Relaxed structures from a DFT study of HCOOH adsorbed on Mo(110) precovered with 8.9 Cl per nm²

They can include metastable forms and reference structures, such as a clean host or a free molecule. Learned potentials proposed many of the starting structures, and made any amorphous part.

A slab (CCl10H2Mo64O2), relaxed in rev-vdW-DF2 with the first 32 atoms held:
79
Lattice="10.9074 0 0 -3.6358 10.2836 0 0 0 25" pbc="T T F"
Mo 0 0 6
Mo 2.727 0 6
Mo 5.454 0 6
Mo 8.181 0 6
Mo -0.909 2.571 6
Mo 1.818 2.571 6
Mo 4.545 2.571 6
Mo 7.272 2.571 6
Mo -1.818 5.142 6
Mo 0.909 5.142 6
Mo 3.636 5.142 6
Mo 6.363 5.142 6
Mo -2.727 7.713 6
Mo 0 7.713 6
Mo 2.727 7.713 6
Mo 5.454 7.713 6
Mo 0.909 1.285 8.226
Mo 3.636 1.285 8.226
Mo 6.363 1.285 8.226
Mo 9.089 1.285 8.226
Mo 0 3.856 8.226
Mo 2.727 3.856 8.226
Mo 5.454 3.856 8.226
Mo 8.181 3.856 8.226
Mo -0.909 6.427 8.226
Mo 1.818 6.427 8.226
Mo 4.545 6.427 8.226
Mo 7.272 6.427 8.226
Mo -1.818 8.998 8.226
Mo 0.909 8.998 8.226
Mo 3.636 8.998 8.226
Mo 6.363 8.998 8.226
Mo 8.165 0 10.428
Mo 10.895 0.009 10.445
Mo -0.913 2.587 10.427
Mo 1.816 2.571 10.439
Mo 3.623 5.151 10.396
Mo 0.016 7.701 10.417
Mo 5.453 7.714 10.44
Mo 2.73 0.009 10.488
Mo 5.455 0.006 10.477
Mo 4.564 2.547 10.502
Mo 7.287 2.56 10.52
Mo 6.392 5.132 10.503
Mo 9.084 5.139 10.477
Mo 0.923 5.165 10.467
Mo 2.709 7.69 10.466
Mo 8.172 7.708 10.489
Mo -0.031 3.804 12.501
Mo 3.673 9.043 12.499
Mo 0.877 1.238 12.649
Mo 3.614 1.303 12.621
Mo 9.092 1.287 12.636
Mo 2.764 3.89 12.646
Mo 5.406 3.891 12.552
Mo 4.525 6.381 12.649
Mo 7.248 6.443 12.621
Mo -1.764 8.963 12.564
Mo 1.821 6.425 12.661
Mo -0.904 6.472 12.673
Mo 0.869 8.978 12.674
Mo 6.391 9.044 12.654
Mo 6.409 1.26 12.87
Mo 8.22 3.82 12.87
Cl 2.305 2.311 14.541
Cl 5.861 7.345 14.536
Cl 7.895 0.087 14.576
Cl 4.733 0.304 14.6
Cl 9.821 2.814 14.596
Cl 3.127 5.501 14.605
Cl 8.562 5.722 14.6
Cl 0.559 7.317 14.621
Cl -2.871 9.735 14.633
Cl 6.441 3.157 14.655
H 0.815 0.787 16.727
O 9.507 0.414 17.399
O 0.654 1.381 17.496
C 10.289 1.186 17.899
H 10.069 1.847 18.76

A slab (CCl10H2Mo64O2), relaxed in rev-vdW-DF2 with the first 32 atoms held:
79
Lattice="10.9074 0 0 -3.6358 10.2836 0 0 0 25" pbc="T T F"
Mo 0 0 6
Mo 2.727 0 6
Mo 5.454 0 6
Mo 8.181 0 6
Mo -0.909 2.571 6
Mo 1.818 2.571 6
Mo 4.545 2.571 6
Mo 7.272 2.571 6
Mo -1.818 5.142 6
Mo 0.909 5.142 6
Mo 3.636 5.142 6
Mo 6.363 5.142 6
Mo -2.727 7.713 6
Mo 0 7.713 6
Mo 2.727 7.713 6
Mo 5.454 7.713 6
Mo 0.909 1.285 8.226
Mo 3.636 1.285 8.226
Mo 6.363 1.285 8.226
Mo 9.089 1.285 8.226
Mo 0 3.856 8.226
Mo 2.727 3.856 8.226
Mo 5.454 3.856 8.226
Mo 8.181 3.856 8.226
Mo -0.909 6.427 8.226
Mo 1.818 6.427 8.226
Mo 4.545 6.427 8.226
Mo 7.272 6.427 8.226
Mo -1.818 8.998 8.226
Mo 0.909 8.998 8.226
Mo 3.636 8.998 8.226
Mo 6.363 8.998 8.226
Mo 1.821 2.555 10.443
Mo 9.989 2.59 10.422
Mo 3.617 5.149 10.408
Mo 0.012 7.706 10.417
Mo 4.555 10.271 10.434
Mo 5.457 0.009 10.454
Mo 4.545 2.565 10.493
Mo 7.294 2.568 10.489
Mo 6.391 5.133 10.5
Mo 9.088 5.142 10.461
Mo 0.93 5.159 10.466
Mo 2.705 7.697 10.468
Mo 5.451 7.714 10.473
Mo 8.15 7.724 10.508
Mo -0.889 10.282 10.474
Mo 7.253 10.28 10.473
Mo -0.038 3.81 12.506
Mo 3.672 9.067 12.507
Mo 0.94 1.282 12.565
Mo 5.4 3.891 12.558
Mo 4.516 6.385 12.644
Mo 7.263 6.423 12.608
Mo -0.897 6.459 12.648
Mo -1.789 8.981 12.574
Mo 3.642 1.27 12.66
Mo 6.396 1.325 12.651
Mo 9.131 1.281 12.658
Mo 2.75 3.854 12.68
Mo 1.815 6.42 12.66
Mo 0.884 8.993 12.673
Mo 8.217 3.831 12.87
Mo 6.37 9.069 12.908
Cl 4.9 0.29 14.594
Cl 2.318 2.224 14.57
Cl 9.811 2.82 14.583
Cl 6.477 3.136 14.63
Cl 3.067 5.462 14.605
Cl 8.605 5.71 14.588
Cl 5.886 7.146 14.568
Cl 0.553 7.361 14.598
Cl 4.725 10.066 14.584
Cl -2.792 9.458 14.781
H 0.612 0.688 16.671
O 0.663 1.292 17.449
O 9.326 0.94 17.49
C 10.325 1.451 17.937
H -0.554 2.127 18.813

A slab (CCl10H2Mo64O2), relaxed in rev-vdW-DF2 with the first 32 atoms held:
79
Lattice="10.9074 0 0 -3.6358 10.2836 0 0 0 25" pbc="T T F"
Mo 0 0 6
Mo 2.727 0 6
Mo 5.454 0 6
Mo 8.181 0 6
Mo -0.909 2.571 6
Mo 1.818 2.571 6
Mo 4.545 2.571 6
Mo 7.272 2.571 6
Mo -1.818 5.142 6
Mo 0.909 5.142 6
Mo 3.636 5.142 6
Mo 6.363 5.142 6
Mo -2.727 7.713 6
Mo 0 7.713 6
Mo 2.727 7.713 6
Mo 5.454 7.713 6
Mo 0.909 1.285 8.226
Mo 3.636 1.285 8.226
Mo 6.363 1.285 8.226
Mo 9.089 1.285 8.226
Mo 0 3.856 8.226
Mo 2.727 3.856 8.226
Mo 5.454 3.856 8.226
Mo 8.181 3.856 8.226
Mo -0.909 6.427 8.226
Mo 1.818 6.427 8.226
Mo 4.545 6.427 8.226
Mo 7.272 6.427 8.226
Mo -1.818 8.998 8.226
Mo 0.909 8.998 8.226
Mo 3.636 8.998 8.226
Mo 6.363 8.998 8.226
Mo -0.914 2.584 10.43
Mo 3.621 5.152 10.409
Mo 0.017 7.702 10.408
Mo 4.551 10.269 10.428
Mo 2.729 0.006 10.491
Mo 5.451 0.012 10.451
Mo 10.889 0 10.48
Mo 1.82 2.562 10.45
Mo 4.539 2.567 10.487
Mo 7.29 2.571 10.479
Mo -1.816 5.14 10.467
Mo 6.394 5.133 10.503
Mo 0.93 5.157 10.47
Mo 2.704 7.695 10.466
Mo 5.452 7.715 10.464
Mo 8.15 7.721 10.502
Mo -0.027 3.794 12.502
Mo 3.663 9.056 12.502
Mo 0.883 1.242 12.649
Mo 6.371 1.316 12.632
Mo 9.083 1.288 12.635
Mo 5.41 3.892 12.56
Mo 4.53 6.391 12.65
Mo 7.273 6.429 12.608
Mo -1.767 8.959 12.557
Mo 3.634 1.289 12.652
Mo 2.761 3.866 12.67
Mo 1.819 6.428 12.657
Mo -0.891 6.47 12.65
Mo 0.878 8.99 12.674
Mo 8.212 3.808 12.877
Mo 6.326 9.04 12.876
Cl 4.904 0.303 14.582
Cl 2.359 2.279 14.578
Cl 9.82 2.799 14.611
Cl 3.083 5.493 14.605
Cl 8.624 5.695 14.58
Cl 5.927 7.164 14.582
Cl 0.559 7.364 14.606
Cl -2.838 9.715 14.624
Cl 4.708 10.05 14.585
Cl 6.464 3.178 14.664
H 8.7 2.173 16.763
O 10.259 0.548 17.417
O 8.335 1.749 17.573
C 9.215 0.806 17.967
H 8.832 0.299 18.874

A slab (CCl10H2Mo64O2), relaxed in rev-vdW-DF2 with the first 32 atoms held:
79
Lattice="10.9074 0 0 -3.6358 10.2836 0 0 0 25" pbc="T T F"
Mo 0 0 6
Mo 2.727 0 6
Mo 5.454 0 6
Mo 8.181 0 6
Mo -0.909 2.571 6
Mo 1.818 2.571 6
Mo 4.545 2.571 6
Mo 7.272 2.571 6
Mo -1.818 5.142 6
Mo 0.909 5.142 6
Mo 3.636 5.142 6
Mo 6.363 5.142 6
Mo -2.727 7.713 6
Mo 0 7.713 6
Mo 2.727 7.713 6
Mo 5.454 7.713 6
Mo 0.909 1.285 8.226
Mo 3.636 1.285 8.226
Mo 6.363 1.285 8.226
Mo 9.089 1.285 8.226
Mo 0 3.856 8.226
Mo 2.727 3.856 8.226
Mo 5.454 3.856 8.226
Mo 8.181 3.856 8.226
Mo -0.909 6.427 8.226
Mo 1.818 6.427 8.226
Mo 4.545 6.427 8.226
Mo 7.272 6.427 8.226
Mo -1.818 8.998 8.226
Mo 0.909 8.998 8.226
Mo 3.636 8.998 8.226
Mo 6.363 8.998 8.226
Mo 1.821 2.56 10.448
Mo 9.991 2.586 10.429
Mo 3.621 5.151 10.412
Mo 0.016 7.703 10.407
Mo 4.549 10.268 10.425
Mo 2.734 0.002 10.486
Mo 5.451 0.013 10.451
Mo 10.889 0.002 10.486
Mo 4.539 2.566 10.488
Mo 7.292 2.571 10.48
Mo -1.816 5.139 10.468
Mo 6.394 5.133 10.502
Mo 0.93 5.158 10.467
Mo 2.705 7.697 10.468
Mo 5.453 7.716 10.464
Mo 8.151 7.721 10.503
Mo -0.021 3.79 12.506
Mo 3.669 9.059 12.503
Mo 0.897 1.245 12.621
Mo 6.377 1.323 12.632
Mo 9.078 1.282 12.647
Mo 5.41 3.892 12.559
Mo 4.536 6.392 12.648
Mo 7.273 6.427 12.61
Mo -1.769 8.959 12.561
Mo 3.632 1.289 12.659
Mo 2.751 3.857 12.672
Mo 1.82 6.428 12.654
Mo -0.889 6.466 12.652
Mo 0.878 8.989 12.674
Mo 8.209 3.807 12.878
Mo 6.331 9.039 12.88
Cl 4.915 0.298 14.581
Cl 2.385 2.281 14.624
Cl 9.82 2.779 14.572
Cl 3.092 5.505 14.596
Cl 8.629 5.686 14.571
Cl 5.932 7.158 14.587
Cl 0.56 7.369 14.594
Cl -2.83 9.697 14.65
Cl 4.722 10.051 14.595
Cl 6.464 3.176 14.66
O 0.4 4.771 16.674
H 2.343 3.449 16.775
C 1.145 4.653 17.619
O 2.25 3.887 17.653
H 1.018 5.166 18.592

A slab (CCl10H2Mo64O2), relaxed in rev-vdW-DF2 with the first 32 atoms held:
79
Lattice="10.9074 0 0 -3.6358 10.2836 0 0 0 25" pbc="T T F"
Mo 0 0 6
Mo 2.727 0 6
Mo 5.454 0 6
Mo 8.181 0 6
Mo -0.909 2.571 6
Mo 1.818 2.571 6
Mo 4.545 2.571 6
Mo 7.272 2.571 6
Mo -1.818 5.142 6
Mo 0.909 5.142 6
Mo 3.636 5.142 6
Mo 6.363 5.142 6
Mo -2.727 7.713 6
Mo 0 7.713 6
Mo 2.727 7.713 6
Mo 5.454 7.713 6
Mo 0.909 1.285 8.226
Mo 3.636 1.285 8.226
Mo 6.363 1.285 8.226
Mo 9.089 1.285 8.226
Mo 0 3.856 8.226
Mo 2.727 3.856 8.226
Mo 5.454 3.856 8.226
Mo 8.181 3.856 8.226
Mo -0.909 6.427 8.226
Mo 1.818 6.427 8.226
Mo 4.545 6.427 8.226
Mo 7.272 6.427 8.226
Mo -1.818 8.998 8.226
Mo 0.909 8.998 8.226
Mo 3.636 8.998 8.226
Mo 6.363 8.998 8.226
Mo -0.914 2.588 10.427
Mo 1.818 2.573 10.435
Mo 3.623 5.15 10.4
Mo 0.016 7.702 10.415
Mo 5.452 7.713 10.436
Mo 4.529 10.281 10.424
Mo 2.73 0.008 10.488
Mo 5.454 0.008 10.478
Mo 10.896 0.011 10.451
Mo 4.564 2.546 10.504
Mo 7.287 2.56 10.518
Mo 6.393 5.132 10.503
Mo 9.084 5.139 10.479
Mo 0.923 5.166 10.466
Mo 2.708 7.692 10.466
Mo 8.17 7.71 10.492
Mo -0.022 3.801 12.5
Mo 3.678 9.042 12.496
Mo 0.88 1.244 12.642
Mo 3.611 1.307 12.626
Mo 9.079 1.29 12.63
Mo 2.757 3.881 12.646
Mo 5.409 3.889 12.551
Mo 4.533 6.387 12.643
Mo 7.248 6.442 12.623
Mo -1.765 8.96 12.566
Mo 1.824 6.424 12.656
Mo -0.902 6.475 12.674
Mo 0.863 8.978 12.675
Mo 6.386 9.046 12.666
Mo 6.416 1.262 12.869
Mo 8.219 3.822 12.873
Cl 5.869 7.334 14.548
Cl 7.9 0.075 14.595
Cl 4.74 0.304 14.597
Cl 2.319 2.315 14.578
Cl 9.819 2.792 14.573
Cl 3.135 5.512 14.6
Cl 8.572 5.713 14.59
Cl 0.566 7.326 14.607
Cl -2.894 9.761 14.607
Cl 6.438 3.16 14.663
O 0.376 4.776 16.702
H 2.317 3.455 16.767
O 2.24 3.888 17.649
C 1.136 4.657 17.634
H 1.026 5.169 18.609
